Relaxed crystal structures

NaLaSe2 (I41/amd), relaxed in r2SCAN:
{"group": "I4_1/amd", "origin": 1, "cell": {"a": 6.034, "c": 12.536}, "sites": [["La", "4a", 0, 0, 0], ["Na", "4b", 0, 0, 0.5], ["Se", "8e", 0, 0, 0.2395]]}

KLuSe2 (Fd-3m), relaxed in r2SCAN:
{"group": "Fd-3m", "origin": 2, "cell": {"a": 12.069}, "sites": [["K", "16c", 0, 0, 0], ["Lu", "16d", 0.5, 0.5, 0.5], ["Se", "32e", 0.2641, 0.2641, 0.2641]]}

KLaSe2 (P4/mmm), no spin, relaxed in r2SCAN:
{"group": "P4/mmm", "cell": {"a": 3.787, "c": 7.946}, "sites": [["La", "1a", 0, 0, 0], ["K", "1b", 0, 0, 0.5], ["Se", "2h", 0.5, 0.5, 0.2171]]}

KYSe2 (Fd-3m), relaxed in r2SCAN:
{"group": "Fd-3m", "origin": 2, "cell": {"a": 12.242}, "sites": [["K", "16c", 0, 0, 0], ["Y", "16d", 0.5, 0.5, 0.5], ["Se", "32e", 0.2631, 0.2631, 0.2631]]}

LiYTe2 (I41/amd), relaxed in r2SCAN:
{"group": "I4_1/amd", "origin": 1, "cell": {"a": 6.124, "c": 12.43}, "sites": [["Y", "4a", 0, 0, 0], ["Li", "4b", 0, 0, 0.5], ["Te", "8e", 0, 0, 0.2468]]}

KLuSe2 (I41/amd), no spin, relaxed in r2SCAN:
{"group": "I4_1/amd", "origin": 1, "cell": {"a": 5.979, "c": 12.222}, "sites": [["Lu", "4a", 0, 0, 0], ["K", "4b", 0, 0, 0.5], ["Se", "8e", 0, 0, 0.225]]}

CsLuSe2 (P63/mmc), relaxed in r2SCAN:
{"group": "P6_3/mmc", "cell": {"a": 4.159, "c": 16.652}, "sites": [["Lu", "2a", 0, 0, 0], ["Cs", "2d", "1/3", "2/3", 0.75], ["Se", "4f", "1/3", "2/3", 0.0913]]}
